Relaxed point defects in PbSnTe2 (R-3m)

Each is one defect in a periodic cell, named by the atoms that it adds and removes. Nearby atoms may have rearranged, and its site needn't be the most stable one. Unless it was free, the lattice is the bulk crystal's, which may come from another functional.

One interstitial Fe atom (FePb12Sn12Te24, charge +3, atomic moments summing to 4.3 μB), relaxed in r2SCAN+rVV10:
49
Lattice="-9.0684 2.6178 -7.4061 -2.2671 -9.1624 -7.4061 -11.3355 1.3089 7.4061" pbc="T T T"
Sn -11.359 -3.97 -11.121
Te -6.848 -6.591 -9.379
Te -9.13 -2.636 -9.377
Te -11.363 -6.559 -9.34
Te -13.627 -2.63 -9.307
Pb -9.131 -5.273 -7.494
Pb -18.105 -5.188 -7.472
Pb -11.321 -1.312 -7.353
Pb -13.597 -5.254 -7.331
Pb -22.589 -5.188 -7.344
Pb -15.892 -1.321 -7.348
Fe -4.545 -2.627 -5.927
Te -6.783 -3.918 -5.553
Te -9.068 -7.855 -5.508
Te -4.534 -7.874 -5.517
Te -15.894 -3.951 -5.501
Te -20.386 -3.916 -5.495
Te -11.338 -3.922 -5.51
Te -13.622 -0.009 -5.51
Te -9.085 0.009 -5.514
Sn -11.367 1.291 -3.754
Sn -15.838 -6.533 -3.708
Sn -11.279 -6.51 -3.738
Sn -6.76 -6.539 -3.722
Sn -18.134 -2.616 -3.679
Sn -13.59 -2.609 -3.698
Sn -9.045 -2.589 -3.721
Sn -15.858 1.315 -3.698
Sn -6.858 1.31 -3.714
Sn -4.499 -2.593 -3.22
Te -13.589 -5.265 -1.982
Te -9.055 -5.232 -1.97
Te -11.297 -1.327 -1.978
Te -18.158 2.647 -1.987
Te -13.6 2.659 -1.98
Te -6.825 -1.324 -1.906
Te -2.244 -1.293 -1.895
Te -15.852 -1.298 -1.811
Pb -15.881 -4.122 -0.177
Pb -18.312 0.088 -0.173
Pb -11.271 -3.93 -0.069
Pb -13.425 0.099 -0.131
Pb -9.083 0.018 0.081
Pb -4.53 0.016 0.054
Te -13.636 -2.62 1.845
Te -15.889 1.278 1.848
Te -9.102 -2.629 1.907
Te -11.33 1.312 1.913
Sn -11.308 -1.287 3.698
